Relaxed structures: Fm-3m NaBr(100) on I4/mmm Ba3In2O6(001)

1 cell of NaBr(100) on 1 of Ba3In2O6(001), with [01-1] along [010]; the film is strained by +0.7% and +0.7% in the plane and +0.0% along its normal. The learned potential PET-MAD placed the film on the substrate, for up to three pairs of terminations. DFT then relaxed up to 6 Å on each side of the interface, with the rest of the substrate held and the rest of the film rigid, and the same atoms of each slab alone.

The interface (9 Ba, 7 Br, 6 In, 7 Na and 18 O atoms), relaxed in r2SCAN+rVV10:
47
Lattice="4.1927 0 0 0 4.1927 0 0 0 64" pbc="T T F"
O 2.092 2.101 6.749
Ba 0.002 4.19 7.07
In 2.096 2.098 8.808
O 2.096 0.001 9.208
O 4.192 2.096 9.206
Ba 4.192 4.191 11.017
O 2.096 0 12.83
O 0 2.096 12.83
In 2.096 2.096 13.224
Ba 0 0 14.969
O 2.096 2.096 15.306
O 0 0 17.515
Ba 2.096 2.096 17.852
In 0 0 19.596
O 2.096 0 19.991
O 0 2.096 19.991
Ba 2.096 2.096 21.797
O 2.096 0 23.603
O 0 2.096 23.603
In 0 0 23.997
Ba 2.096 2.096 25.741
O 0 0 26.079
O 2.096 2.096 28.287
Ba 0 0 28.625
In 2.096 2.096 30.369
O 2.096 0 30.763
O 0 2.096 30.763
Ba 4.192 0 32.571
O 4.19 2.095 34.394
O 2.095 4.189 34.387
In 2.096 2.093 34.806
Ba 0.003 4.176 36.478
O 2.081 2.114 36.873
Na 2.087 2.102 39.226
Br 4.183 0.01 39.637
Br 2.09 2.107 42.429
Na 4.182 0.005 42.52
Br 4.19 0.017 45.415
Na 2.094 2.113 45.415
Na 4.19 0.017 48.359
Br 2.094 2.113 48.359
Br 4.19 0.017 51.303
Na 2.094 2.113 51.303
Br 2.093 2.11 54.231
Na 0.007 0.019 54.268
Na 2.097 2.11 57.125
Br 4.192 0.011 57.251

The strained slab of Fm-3m NaBr(100) alone (7 Br and 7 Na atoms), relaxed in r2SCAN+rVV10:
14
Lattice="4.1927 0 0 0 4.1927 0 0 0 32" pbc="T T F"
Br 4.187 0.016 7.108
Na 2.089 2.109 7.238
Na 4.19 0.016 10.086
Br 2.092 2.112 10.127
Br 4.19 0.017 13.056
Na 2.094 2.113 13.056
Na 4.19 0.017 16
Br 2.094 2.113 16
Br 4.19 0.017 18.944
Na 2.094 2.113 18.944
Na 0.007 0.019 21.909
Br 2.093 2.11 21.872
Na 2.097 2.11 24.765
Br 4.192 0.011 24.892
